Relaxed structures: Cd3Hg2S4Se

Films of Cd3Hg2S4Se with (100) faces were cut to different thicknesses. Each has the bulk's composition, and bare surfaces. Indices refer to the conventional cell of the ordered crystal (I-4m2). The in-plane lattice was held at the bulk's, and all atoms relaxed.

The (100) surface of Cd3Hg2S4Se (I-4m2), 4.2 Å film, relaxed in HSE06:
20
Lattice="4.2114 0 0 0 29.7106 0 0 0 15.0865" pbc="T T F"
Se 0 7.69 6.016
S 0 25.376 6.266
S 0 19.654 6.418
S 0 1.727 6.494
S 0 13.477 6.478
Hg 2.106 8.79 7.073
Cd 2.106 26.428 7.056
Cd 2.106 14.555 7.209
Cd 2.106 2.777 7.263
Hg 2.106 20.653 7.311
Hg 0 5.798 7.775
Cd 0 17.632 7.823
Cd 0 29.41 7.877
Cd 0 11.573 8.031
Hg 0 23.646 8.013
S 2.106 16.582 8.592
S 2.106 28.332 8.609
S 2.106 4.798 8.669
S 2.106 10.52 8.821
Se 2.106 22.545 9.071

The (100) surface of Cd3Hg2S4Se (I-4m2), 4.2 Å film, relaxed in PBEsol:
20
Lattice="4.173 0 0 0 29.4218 0 0 0 15.0865" pbc="T T F"
Se 0 7.63 6.041
S 0 25.171 6.234
S 0 13.346 6.429
S 0 19.436 6.407
S 0 1.686 6.474
Hg 2.086 8.73 7.122
Cd 2.086 26.192 7.08
Cd 2.086 14.404 7.205
Cd 2.086 2.725 7.272
Hg 2.086 20.435 7.318
Hg 0 5.724 7.769
Cd 0 17.435 7.815
Cd 0 29.115 7.881
Cd 0 11.481 8.006
Hg 0 23.441 7.964
S 2.086 16.397 8.613
S 2.086 4.725 8.68
S 2.086 28.056 8.658
S 2.086 10.461 8.853
Se 2.086 22.341 9.045

The (100) surface of Cd3Hg2S4Se (I-4m2), 4.2 Å film, relaxed in r2SCAN:
20
Lattice="4.2097 0 0 0 29.6899 0 0 0 15.0865" pbc="T T F"
Se 0 7.699 6.016
S 0 25.382 6.234
S 0 19.632 6.403
S 0 1.717 6.491
S 0 13.463 6.451
Hg 2.105 8.796 7.107
Cd 2.105 26.41 7.07
Cd 2.105 14.532 7.209
Cd 2.105 2.763 7.277
Hg 2.105 20.634 7.323
Hg 0 5.789 7.764
Cd 0 17.608 7.81
Cd 0 29.377 7.877
Cd 0 11.565 8.017
Hg 0 23.641 7.98
S 2.105 16.562 8.596
S 2.105 28.308 8.635
S 2.105 4.787 8.684
S 2.105 10.537 8.853
Se 2.105 22.544 9.07

The (100) surface of Cd3Hg2S4Se (I-4m2), 6.3 Å film, relaxed in HSE06:
30
Lattice="4.2114 0 0 0 29.7106 0 0 0 17.173" pbc="T T F"
Se 0 7.402 6.235
S 0 1.539 6.4
S 0 13.412 6.404
S 0 19.249 6.39
S 0 25.43 6.363
Cd 2.106 26.621 6.84
Cd 2.106 2.735 6.862
Hg 2.106 8.734 6.882
Cd 2.106 14.61 6.857
Hg 2.106 20.451 6.873
Cd 0 0.21 8.586
S 2.106 4.575 8.586
Hg 0 6.123 8.586
S 2.106 10.591 8.586
Cd 0 12.084 8.586
S 2.106 16.449 8.586
Cd 0 17.93 8.586
Se 2.106 22.46 8.586
Hg 0 24.149 8.586
S 2.106 28.44 8.586
Cd 2.106 2.735 10.311
Hg 2.106 8.734 10.291
Cd 2.106 14.61 10.316
Hg 2.106 20.451 10.3
Cd 2.106 26.621 10.333
S 0 1.539 10.773
S 0 13.412 10.769
S 0 19.249 10.783
S 0 25.43 10.809
Se 0 7.402 10.938

The (100) surface of Cd3Hg2S4Se (I-4m2), 6.3 Å film, relaxed in PBEsol:
30
Lattice="4.173 0 0 0 29.4218 0 0 0 17.173" pbc="T T F"
Se 0 7.318 6.235
S 0 25.178 6.347
S 0 1.502 6.397
S 0 13.274 6.399
S 0 19.047 6.39
Cd 2.086 2.682 6.918
Hg 2.086 8.647 6.928
Cd 2.086 14.455 6.91
Hg 2.086 20.24 6.924
Cd 2.086 26.352 6.884
Cd 0 0.225 8.586
S 2.086 4.54 8.586
Hg 0 6.086 8.586
S 2.086 10.52 8.586
Cd 0 11.999 8.586
S 2.086 16.311 8.586
Cd 0 17.778 8.586
Se 2.086 22.271 8.586
Hg 0 23.964 8.586
S 2.086 28.178 8.586
Hg 2.086 8.647 10.245
Hg 2.086 20.24 10.248
Cd 2.086 2.682 10.255
Cd 2.086 14.455 10.263
Cd 2.086 26.352 10.289
S 0 1.502 10.776
S 0 13.274 10.774
S 0 19.047 10.783
S 0 25.178 10.826
Se 0 7.318 10.938

The (100) surface of Cd3Hg2S4Se (I-4m2), 6.3 Å film, relaxed in r2SCAN:
30
Lattice="4.2097 0 0 0 29.6899 0 0 0 17.173" pbc="T T F"
Se 0 7.385 6.216
S 0 25.418 6.337
S 0 1.529 6.391
S 0 13.394 6.394
S 0 19.222 6.382
Cd 2.105 2.72 6.885
Hg 2.105 8.72 6.899
Cd 2.105 14.587 6.878
Hg 2.105 20.426 6.903
Cd 2.105 26.601 6.853
Cd 0 0.222 8.586
S 2.105 4.577 8.586
Hg 0 6.146 8.586
S 2.105 10.598 8.586
Cd 0 12.089 8.586
S 2.105 16.443 8.586
Cd 0 17.925 8.586
Se 2.105 22.467 8.586
Hg 0 24.18 8.586
S 2.105 28.429 8.586
Cd 2.105 2.72 10.288
Hg 2.105 8.72 10.274
Cd 2.105 14.587 10.295
Hg 2.105 20.426 10.27
Cd 2.105 26.601 10.32
S 0 1.529 10.782
S 0 13.394 10.779
S 0 19.222 10.791
S 0 25.418 10.836
Se 0 7.385 10.957

The (100) surface of Cd3Hg2S4Se (I-4m2), 8.3 Å film, relaxed in HSE06:
40
Lattice="4.2114 0 0 0 29.7106 0 0 0 19.2594" pbc="T T F"
Se 0 7.525 6.245
S 0 25.53 6.235
S 0 19.241 6.29
S 0 1.532 6.393
S 0 13.428 6.367
Hg 2.106 20.39 6.914
Cd 2.106 2.655 7.017
Cd 2.106 14.562 6.972
Cd 2.106 26.606 6.978
Hg 2.106 8.769 7.153
Hg 0 23.87 8.075
Hg 0 5.925 8.278
Cd 0 11.973 8.415
Cd 0 17.862 8.395
Cd 0 0.103 8.464
S 2.106 16.433 8.636
Se 2.106 22.369 8.607
S 2.106 4.503 8.704
S 2.106 28.388 8.703
S 2.106 10.586 8.808
S 0 25.441 10.452
S 0 1.578 10.623
S 0 13.533 10.556
S 0 19.358 10.555
Se 0 7.514 10.653
Cd 2.106 14.958 10.796
Cd 2.106 26.828 10.844
Cd 2.106 3.006 10.865
Hg 2.106 20.78 10.981
Hg 2.106 9.015 11.184
Hg 0 23.624 12.107
Cd 0 17.511 12.242
Hg 0 5.535 12.346
Cd 0 11.751 12.281
Cd 0 29.417 12.288
S 2.106 16.387 12.866
S 2.106 28.283 12.893
S 2.106 4.386 12.97
S 2.106 10.675 13.025
Se 2.106 22.38 13.015

The (100) surface of Cd3Hg2S4Se (I-4m2), 8.3 Å film, relaxed in PBEsol:
40
Lattice="4.173 0 0 0 29.4218 0 0 0 19.2594" pbc="T T F"
Se 0 7.446 6.245
S 0 25.284 6.243
S 0 19.046 6.298
S 0 1.509 6.402
S 0 13.287 6.377
Cd 2.086 14.395 7.046
Hg 2.086 20.178 6.978
Cd 2.086 26.331 7.035
Cd 2.086 2.605 7.091
Hg 2.086 8.67 7.19
Hg 0 23.678 8.122
Hg 0 5.881 8.298
Cd 0 11.867 8.425
Cd 0 17.697 8.398
Cd 0 0.111 8.468
Se 2.086 22.161 8.646
S 2.086 4.465 8.73
S 2.086 16.282 8.657
S 2.086 28.121 8.726
S 2.086 10.491 8.83
S 0 25.202 10.429
S 0 13.41 10.533
S 0 19.176 10.53
S 0 1.572 10.602
Se 0 7.45 10.614
Cd 2.086 14.822 10.792
Cd 2.086 26.578 10.834
Cd 2.086 2.986 10.861
Hg 2.086 20.591 10.961
Hg 2.086 8.967 11.138
Hg 0 23.381 12.069
Cd 0 11.62 12.225
Cd 0 17.316 12.168
Cd 0 29.106 12.213
Hg 0 5.468 12.281
S 2.086 16.22 12.858
S 2.086 27.998 12.883
S 2.086 4.335 12.961
S 2.086 10.573 13.017
Se 2.086 22.157 13.015

The (100) surface of Cd3Hg2S4Se (I-4m2), 8.3 Å film, relaxed in r2SCAN:
40
Lattice="4.2097 0 0 0 29.6899 0 0 0 19.2594" pbc="T T F"
Se 0 7.535 6.225
S 0 25.536 6.218
S 0 13.419 6.345
S 0 19.237 6.279
S 0 1.522 6.391
Cd 2.105 14.535 6.999
Hg 2.105 20.375 6.971
Cd 2.105 26.576 7.028
Cd 2.105 2.626 7.061
Hg 2.105 8.765 7.196
Hg 0 23.842 8.027
Hg 0 5.899 8.223
Cd 0 11.966 8.393
Cd 0 17.851 8.373
Cd 0 0.105 8.468
S 2.105 16.429 8.639
S 2.105 4.496 8.724
Se 2.105 22.368 8.651
S 2.105 28.378 8.733
S 2.105 10.597 8.835
S 0 25.442 10.424
S 0 13.533 10.527
S 0 19.341 10.535
S 0 1.584 10.621
Se 0 7.523 10.609
Cd 2.105 14.95 10.792
Cd 2.105 3.006 10.887
Cd 2.105 26.811 10.867
Hg 2.105 20.744 11.036
Hg 2.105 8.997 11.233
Hg 0 23.61 12.064
Cd 0 11.731 12.231
Cd 0 17.471 12.199
Hg 0 5.53 12.288
Cd 0 29.38 12.261
S 2.105 16.367 12.869
S 2.105 28.264 12.914
S 2.105 4.392 12.98
S 2.105 10.691 13.042
Se 2.105 22.379 13.035
